Relaxed structures: Pm-3m KMnF3(100) on I4/mmm Sr2ZnN2(001)

2 cells of KMnF3(100) on 5 of Sr2ZnN2(001), with [010] along [2-10]; the film is strained by +3.4% and +3.4% in the plane and −2.1% along its normal. The learned potential PET-MAD placed the film on the substrate, for up to three pairs of terminations. DFT then relaxed up to 6 Å on each side of the interface, with the rest of the substrate held and the rest of the film rigid, and the same atoms of each slab alone.

The interface (60 F, 20 K, 20 Mn, 40 N, 40 Sr and 20 Zn atoms), relaxed in r2SCAN+rVV10:
200
Lattice="3.8412 7.6824 0 -7.6824 3.8412 0 0 0 56" pbc="T T F"
Sr -7.677 3.843 6.574
Sr -3.836 3.843 6.574
Sr 0.005 3.843 6.574
Sr -3.836 7.684 6.574
Sr 0.005 7.684 6.574
N -1.917 1.92 6.864
N -5.758 5.762 6.864
N -1.917 5.762 6.864
N 1.924 5.762 6.864
N -1.917 9.603 6.864
Zn -1.919 1.922 8.684
Zn -5.76 5.763 8.684
Zn -1.919 5.763 8.684
Zn 1.922 5.763 8.684
Zn -1.919 9.604 8.684
N -1.922 1.92 10.508
N -5.763 5.762 10.508
N -1.922 5.762 10.508
N 1.92 5.762 10.508
N -1.922 9.603 10.508
Sr -3.845 3.841 10.69
Sr -0.004 3.841 10.69
Sr -3.845 7.682 10.69
Sr -0.004 7.682 10.69
Sr 3.837 7.682 10.69
Sr -1.921 1.921 13.034
Sr -5.762 5.762 13.034
Sr -1.921 5.762 13.034
Sr 1.921 5.762 13.034
Sr -1.921 9.603 13.034
N 0 0 13.23
N -3.841 3.841 13.23
N 0 3.841 13.23
N -3.841 7.682 13.23
N 0 7.682 13.23
Zn 0 0 15.056
Zn -3.841 3.841 15.056
Zn 0 3.841 15.056
Zn -3.841 7.682 15.056
Zn 0 7.682 15.056
N 0 0 16.883
N -3.841 3.841 16.883
N 0 3.841 16.883
N -3.841 7.682 16.883
N 0 7.682 16.883
Sr -1.921 1.921 17.079
Sr -5.762 5.762 17.079
Sr -1.921 5.762 17.079
Sr 1.921 5.762 17.079
Sr -1.921 9.603 17.079
Sr 0 0 19.426
Sr -3.841 3.841 19.426
Sr 0 3.841 19.426
Sr -3.841 7.682 19.426
Sr 0 7.682 19.426
N -1.921 1.921 19.622
N -5.762 5.762 19.622
N -1.921 5.762 19.622
N 1.921 5.762 19.622
N -1.921 9.603 19.622
Zn -1.921 1.921 21.448
Zn -5.762 5.762 21.448
Zn -1.921 5.762 21.448
Zn 1.921 5.762 21.448
Zn -1.921 9.603 21.448
N -1.921 1.921 23.275
N -5.762 5.762 23.275
N -1.921 5.762 23.275
N 1.921 5.762 23.275
N -1.921 9.603 23.275
Sr 0 0 23.471
Sr -3.841 3.841 23.471
Sr 0 3.841 23.471
Sr -3.841 7.682 23.471
Sr 0 7.682 23.471
Sr -1.917 1.907 25.806
Sr -5.767 5.753 25.804
Sr -1.918 5.753 25.839
Sr 1.929 5.757 25.805
Sr -1.921 9.602 25.807
N 0 -0.001 25.877
N -3.832 3.838 26.049
N -0.001 3.844 26.054
N -3.837 7.669 26.05
N -0.007 7.674 26.051
Zn -3.835 11.5 27.689
Zn -3.863 3.835 27.867
Zn -0.013 3.788 27.872
Zn 0.039 7.634 27.869
Zn -3.813 7.681 27.868
N -3.825 11.467 29.468
N 0.003 3.692 29.697
N -3.938 3.813 29.693
N 0.126 7.611 29.694
N -3.812 7.729 29.696
Sr -5.814 5.703 29.847
Sr 2.004 5.726 29.846
Sr -1.9 1.817 29.873
Sr -1.918 9.617 29.864
Sr -1.909 5.713 30.147
Mn -0.126 3.465 31.748
Mn -4.162 3.953 31.745
Mn 0.348 7.463 31.745
Mn -3.679 7.958 31.746
F -2.148 3.773 31.866
F -0.1 5.477 31.912
F -3.728 5.943 31.914
F -1.663 7.636 31.873
F -2.033 1.111 32.136
F 2.606 5.525 32.133
F -6.431 5.874 32.13
F -1.783 10.3 32.132
K -3.832 11.457 33.577
F -0.559 3.184 33.833
F -4.413 4.36 33.838
F 0.614 7.038 33.839
F -3.25 8.232 33.834
K -1.901 5.698 34.056
K -5.739 7.607 34.23
K 0.009 9.536 34.211
Mn -0.878 2.831 35.846
Mn -4.763 4.668 35.848
Mn 0.958 6.715 35.847
Mn -2.924 8.558 35.848
F -1.865 0.937 35.86
F -6.66 5.651 35.863
F 2.855 5.732 35.868
F -1.938 10.45 35.863
F -2.809 3.73 35.983
F 0.058 4.784 35.985
F -3.859 6.601 35.979
F -0.996 7.652 35.981
F -0.94 2.808 37.896
F -4.781 4.729 37.896
K -1.9 5.689 37.896
F 0.981 6.65 37.896
K -5.741 7.61 37.896
F -2.86 8.57 37.896
K 0.021 9.53 37.896
K -3.821 11.451 37.896
Mn -0.94 2.808 39.927
F -2.86 3.769 39.927
Mn -4.781 4.729 39.927
F 0.021 4.729 39.927
F -6.702 5.689 39.927
F -3.821 6.65 39.927
Mn 0.981 6.65 39.927
F -0.94 7.61 39.927
Mn -2.86 8.57 39.927
F 1.941 8.57 39.927
F -4.781 9.53 39.927
F -1.9 10.491 39.927
F -0.94 2.808 41.959
F -4.781 4.729 41.959
K -1.9 5.689 41.959
F 0.981 6.65 41.959
K -5.741 7.61 41.959
F -2.86 8.57 41.959
K 0.021 9.53 41.959
K -3.821 11.451 41.959
Mn -0.94 2.808 43.991
F -2.86 3.769 43.991
Mn -4.781 4.729 43.991
F 0.021 4.729 43.991
F -6.702 5.689 43.991
F -3.821 6.65 43.991
Mn 0.981 6.65 43.991
F -0.94 7.61 43.991
Mn -2.86 8.57 43.991
F 1.941 8.57 43.991
F -4.781 9.53 43.991
F -1.9 10.491 43.991
F -0.938 2.808 45.929
F -4.784 4.729 45.929
K -1.903 5.691 45.855
F 0.978 6.65 45.929
K -5.745 7.61 45.857
F -2.859 8.569 45.929
K 0.017 9.531 45.857
K -3.824 11.453 45.855
F -2.864 3.77 47.812
F 0.019 4.731 47.814
F -6.705 5.691 47.817
F -3.821 6.652 47.813
F -0.943 7.611 47.817
F 1.941 8.572 47.813
F -4.784 9.532 47.812
F -1.901 10.493 47.814
Mn -0.943 2.807 47.884
Mn -4.784 4.728 47.884
Mn 0.978 6.649 47.884
Mn -2.863 8.569 47.884
K -1.901 5.689 49.518
K -5.739 7.615 49.519
K 0.023 9.536 49.519
K -3.822 11.451 49.518
F -0.951 2.813 49.791
F -4.782 4.731 49.79
F 0.98 6.652 49.79
F -2.871 8.575 49.791

The strained slab of Pm-3m KMnF3(100) alone (60 F, 20 K and 20 Mn atoms), relaxed in r2SCAN+rVV10:
100
Lattice="3.8412 7.6824 0 -7.6824 3.8412 0 0 0 32" pbc="T T F"
Mn -0.9 2.754 6.945
F -2.836 3.703 6.945
Mn -4.754 4.654 6.945
F 0.052 4.672 6.945
F -3.806 6.59 6.944
Mn 0.999 6.608 6.945
F -0.919 7.559 6.945
Mn -2.855 8.508 6.945
F -6.676 5.621 6.965
F 1.973 8.515 6.965
F -4.761 9.481 6.966
F -1.886 10.429 6.966
K -1.878 5.632 8.941
K -5.719 7.552 8.874
K 0.043 9.473 8.873
K -3.798 11.393 8.867
F -0.912 2.767 8.951
F -4.741 4.668 8.951
F 0.985 6.597 8.951
F -2.843 8.494 8.951
Mn -0.916 2.751 10.993
F -2.833 3.718 10.993
Mn -4.759 4.67 10.993
F 0.035 4.677 10.992
F -6.676 5.636 10.982
F -3.792 6.587 10.993
Mn 1.003 6.594 10.993
F -0.924 7.545 10.993
Mn -2.84 8.513 10.993
F 1.959 8.516 10.981
F -4.763 9.469 10.981
F -1.874 10.43 10.981
F -0.919 2.751 13.029
F -4.76 4.672 13.029
K -1.879 5.632 13.029
F 1.002 6.592 13.029
K -5.72 7.553 13.029
F -2.839 8.513 13.029
K 0.042 9.473 13.029
K -3.8 11.394 13.029
Mn -0.919 2.751 15.06
F -2.839 3.711 15.06
Mn -4.76 4.672 15.06
F 0.042 4.672 15.06
F -6.68 5.632 15.06
F -3.8 6.592 15.06
Mn 1.002 6.592 15.06
F -0.919 7.553 15.06
Mn -2.839 8.513 15.06
F 1.962 8.513 15.06
F -4.76 9.473 15.06
F -1.879 10.433 15.06
F -0.919 2.751 17.092
F -4.76 4.672 17.092
K -1.879 5.632 17.092
F 1.002 6.592 17.092
K -5.72 7.553 17.092
F -2.839 8.513 17.092
K 0.042 9.473 17.092
K -3.8 11.394 17.092
Mn -0.919 2.751 19.124
F -2.839 3.711 19.124
Mn -4.76 4.672 19.124
F 0.042 4.672 19.124
F -6.68 5.632 19.124
F -3.8 6.592 19.124
Mn 1.002 6.592 19.124
F -0.919 7.553 19.124
Mn -2.839 8.513 19.124
F 1.962 8.513 19.124
F -4.76 9.473 19.124
F -1.879 10.433 19.124
K -1.882 5.634 20.988
K -5.724 7.553 20.991
K 0.038 9.474 20.991
K -3.803 11.396 20.988
F -0.917 2.75 21.062
F -4.762 4.672 21.062
F 0.999 6.593 21.062
F -2.838 8.512 21.062
F -2.842 3.713 22.945
F 0.04 4.674 22.947
F -3.8 6.594 22.947
F 1.962 8.515 22.947
F -4.763 9.475 22.945
F -1.88 10.436 22.947
Mn -0.921 2.75 23.017
Mn -4.763 4.671 23.017
F -6.684 5.633 22.95
Mn 0.999 6.591 23.017
F -0.922 7.554 22.95
Mn -2.842 8.512 23.017
K -1.88 5.632 24.651
K -5.718 7.558 24.652
K 0.044 9.478 24.652
K -3.801 11.394 24.651
F -0.93 2.756 24.924
F -4.761 4.674 24.923
F 1.001 6.594 24.923
F -2.85 8.518 24.924

The interface (60 F, 20 K, 20 Mn, 40 N, 40 Sr and 20 Zn atoms), relaxed in r2SCAN+rVV10:
200
Lattice="3.8412 7.6824 0 -7.6824 3.8412 0 0 0 57.6" pbc="T T F"
Sr -7.677 3.843 6.938
Sr -3.836 3.843 6.938
Sr 0.005 3.843 6.938
Sr -3.836 7.684 6.938
Sr 0.005 7.684 6.938
N -1.917 1.92 7.228
N -5.758 5.762 7.228
N -1.917 5.762 7.228
N 1.924 5.762 7.228
N -1.917 9.603 7.228
Zn -1.919 1.922 9.048
Zn -5.76 5.763 9.048
Zn -1.919 5.763 9.048
Zn 1.922 5.763 9.048
Zn -1.919 9.604 9.048
N -1.922 1.92 10.872
N -5.763 5.762 10.872
N -1.922 5.762 10.872
N 1.92 5.762 10.872
N -1.922 9.603 10.872
Sr -3.845 3.841 11.054
Sr -0.004 3.841 11.054
Sr -3.845 7.682 11.054
Sr -0.004 7.682 11.054
Sr 3.837 7.682 11.054
Sr -1.921 1.921 13.399
Sr -5.762 5.762 13.399
Sr -1.921 5.762 13.399
Sr 1.921 5.762 13.399
Sr -1.921 9.603 13.399
N 0 0 13.595
N -3.841 3.841 13.595
N 0 3.841 13.595
N -3.841 7.682 13.595
N 0 7.682 13.595
Zn 0 0 15.421
Zn -3.841 3.841 15.421
Zn 0 3.841 15.421
Zn -3.841 7.682 15.421
Zn 0 7.682 15.421
N 0 0 17.247
N -3.841 3.841 17.247
N 0 3.841 17.247
N -3.841 7.682 17.247
N 0 7.682 17.247
Sr -1.921 1.921 17.443
Sr -5.762 5.762 17.443
Sr -1.921 5.762 17.443
Sr 1.921 5.762 17.443
Sr -1.921 9.603 17.443
Sr 0 0 19.791
Sr -3.841 3.841 19.791
Sr 0 3.841 19.791
Sr -3.841 7.682 19.791
Sr 0 7.682 19.791
N -1.921 1.921 19.987
N -5.762 5.762 19.987
N -1.921 5.762 19.987
N 1.921 5.762 19.987
N -1.921 9.603 19.987
Zn -1.921 1.921 21.813
Zn -5.762 5.762 21.813
Zn -1.921 5.762 21.813
Zn 1.921 5.762 21.813
Zn -1.921 9.603 21.813
N -1.921 1.921 23.639
N -5.762 5.762 23.639
N -1.921 5.762 23.639
N 1.921 5.762 23.639
N -1.921 9.603 23.639
Sr 0 0 23.835
Sr -3.841 3.841 23.835
Sr 0 3.841 23.835
Sr -3.841 7.682 23.835
Sr 0 7.682 23.835
Sr -1.92 9.602 26.128
Sr -1.923 1.931 26.18
Sr 1.924 5.748 26.18
Sr -5.773 5.757 26.18
Sr -1.908 5.763 26.18
N -3.84 3.85 26.358
N 0 3.84 26.424
N -3.842 7.671 26.356
N 0.01 7.68 26.359
N 3.832 7.682 26.357
Zn -3.846 3.922 28.179
Zn -3.831 7.59 28.176
Zn 0.088 7.682 28.179
Zn 3.755 7.667 28.176
Zn 0.001 3.832 28.254
Sr -1.916 9.594 29.829
N -3.929 3.87 29.995
N -3.743 7.635 29.991
N 0.039 7.761 29.996
N -3.88 11.418 29.992
N 0.003 3.825 30.087
Sr -2.071 2.06 30.299
Sr -5.919 5.595 30.3
Sr 2.076 5.588 30.298
Sr -1.764 5.901 30.298
F -2.5 2.548 32.742
F 2.496 5.08 32.741
F -6.418 5.152 32.741
F -1.272 6.307 32.743
K -0.004 3.809 32.941
K -3.839 5.694 33.036
K 1.908 7.649 33.034
K -1.943 9.545 33.072
Mn -2.84 2.782 34.736
F -4.76 3.736 34.713
Mn -6.673 4.809 34.732
Mn -1.023 6.631 34.738
F -2.943 7.691 34.716
F -0.064 8.551 34.712
Mn -4.859 8.655 34.733
F -3.793 10.575 34.715
F -0.917 1.835 34.914
F -1.973 4.709 34.917
F 0.901 5.764 34.914
F -5.725 6.732 34.914
F -2.934 2.738 36.791
K -0.003 3.797 36.821
F -6.627 4.719 36.79
K -3.848 5.724 36.843
F -1.063 6.73 36.791
K 1.913 7.639 36.843
F -4.765 8.7 36.79
K -1.924 9.566 36.837
F -0.966 1.88 38.831
Mn -2.886 2.84 38.831
F -4.807 3.8 38.831
Mn -6.728 4.761 38.831
F -1.926 4.761 38.831
F 0.955 5.721 38.831
F -5.767 6.681 38.831
Mn -0.966 6.681 38.831
F -2.886 7.642 38.831
Mn -4.807 8.602 38.831
F -0.005 8.602 38.831
F -3.847 10.523 38.831
F -2.886 2.84 40.863
K -0.005 3.8 40.863
F -6.728 4.761 40.863
K -3.847 5.721 40.863
F -0.966 6.681 40.863
K 1.915 7.642 40.863
F -4.807 8.602 40.863
K -1.926 9.562 40.863
F -0.966 1.88 42.895
Mn -2.886 2.84 42.895
F -4.807 3.8 42.895
Mn -6.728 4.761 42.895
F -1.926 4.761 42.895
F 0.955 5.721 42.895
F -5.767 6.681 42.895
Mn -0.966 6.681 42.895
F -2.886 7.642 42.895
Mn -4.807 8.602 42.895
F -0.005 8.602 42.895
F -3.847 10.523 42.895
F -2.886 2.84 44.927
K -0.005 3.8 44.927
F -6.728 4.761 44.927
K -3.847 5.721 44.927
F -0.966 6.681 44.927
K 1.915 7.642 44.927
F -4.807 8.602 44.927
K -1.926 9.562 44.927
F -4.808 3.799 46.826
F 0.954 5.719 46.826
F -5.768 6.681 46.826
F -0.006 8.601 46.826
F -0.986 1.871 46.899
Mn -2.908 2.808 46.856
Mn -6.692 4.745 46.856
F -1.909 4.763 46.897
Mn -0.93 6.666 46.856
F -2.906 7.633 46.899
Mn -4.829 8.57 46.856
F -3.83 10.525 46.897
F -3.018 2.854 48.786
F -6.645 4.849 48.788
F -0.883 6.77 48.788
F -4.939 8.616 48.786
K -0.097 3.697 48.865
K -3.707 5.715 48.865
K 2.055 7.635 48.865
K -2.018 9.459 48.865
Mn -3.029 2.63 50.744
Mn -6.481 4.676 50.744
Mn -0.719 6.597 50.744
Mn -4.95 8.392 50.744
F -1.299 1.989 50.783
F -1.724 5.047 50.782
F -3.22 7.751 50.783
F -3.645 10.809 50.782
F -4.61 3.674 50.869
F 1.152 5.595 50.869
F -5.845 6.464 50.86
F -0.083 8.384 50.86

The strained slab of Pm-3m KMnF3(100) alone (60 F, 20 K and 20 Mn atoms), relaxed in r2SCAN+rVV10:
100
Lattice="3.8412 7.6824 0 -7.6824 3.8412 0 0 0 32" pbc="T T F"
F -2.889 2.843 6.836
F -6.731 4.763 6.836
F -0.969 6.684 6.836
F -4.81 8.605 6.836
K -0.01 3.8 7.158
K -3.851 5.721 7.158
K 1.911 7.641 7.158
K -1.93 9.562 7.158
Mn -2.889 2.842 8.837
Mn -6.73 4.763 8.837
Mn -0.968 6.683 8.837
Mn -4.81 8.604 8.837
F -0.969 1.879 8.929
F -4.81 3.8 8.929
F -1.93 4.76 8.929
F 0.952 5.72 8.929
F -5.771 6.68 8.929
F -2.889 7.641 8.929
F -0.009 8.601 8.929
F -3.851 10.522 8.929
F -2.888 2.839 10.87
K -0.007 3.8 10.94
F -6.729 4.76 10.87
K -3.848 5.721 10.94
F -0.967 6.681 10.87
K 1.914 7.641 10.94
F -4.809 8.601 10.87
K -1.927 9.562 10.94
F -0.966 1.879 12.88
Mn -2.886 2.839 12.88
F -4.807 3.799 12.88
Mn -6.728 4.76 12.88
F -1.926 4.76 12.88
F 0.955 5.72 12.88
F -5.767 6.68 12.88
Mn -0.966 6.68 12.88
F -2.886 7.641 12.88
Mn -4.807 8.601 12.88
F -0.006 8.601 12.88
F -3.847 10.521 12.88
F -2.886 2.839 14.912
K -0.006 3.799 14.912
F -6.728 4.76 14.912
K -3.847 5.72 14.912
F -0.966 6.68 14.912
K 1.915 7.641 14.912
F -4.807 8.601 14.912
K -1.926 9.561 14.912
F -0.966 1.879 16.944
Mn -2.886 2.839 16.944
F -4.807 3.799 16.944
Mn -6.728 4.76 16.944
F -1.926 4.76 16.944
F 0.955 5.72 16.944
F -5.767 6.68 16.944
Mn -0.966 6.68 16.944
F -2.886 7.641 16.944
Mn -4.807 8.601 16.944
F -0.006 8.601 16.944
F -3.847 10.521 16.944
F -2.886 2.839 18.975
K -0.006 3.799 18.975
F -6.728 4.76 18.975
K -3.847 5.72 18.975
F -0.966 6.68 18.975
K 1.915 7.641 18.975
F -4.807 8.601 18.975
K -1.926 9.561 18.975
F -0.986 1.87 20.948
Mn -2.908 2.807 20.904
F -4.808 3.798 20.875
Mn -6.692 4.744 20.904
F -1.91 4.762 20.946
F 0.954 5.718 20.875
F -5.768 6.68 20.875
Mn -0.93 6.665 20.904
F -2.906 7.632 20.948
Mn -4.829 8.569 20.904
F -0.006 8.6 20.875
F -3.83 10.524 20.946
F -3.018 2.853 22.835
F -6.645 4.848 22.837
F -0.883 6.769 22.837
F -4.939 8.614 22.835
K -0.097 3.696 22.914
K -3.707 5.714 22.914
K 2.054 7.634 22.914
K -2.018 9.458 22.914
F -1.3 1.988 24.832
Mn -3.029 2.629 24.793
Mn -6.481 4.675 24.792
F -1.724 5.046 24.83
Mn -0.719 6.596 24.792
F -3.22 7.75 24.832
Mn -4.95 8.391 24.793
F -3.645 10.807 24.83
F -4.61 3.673 24.918
F 1.152 5.594 24.918
F -5.845 6.463 24.909
F -0.083 8.383 24.909
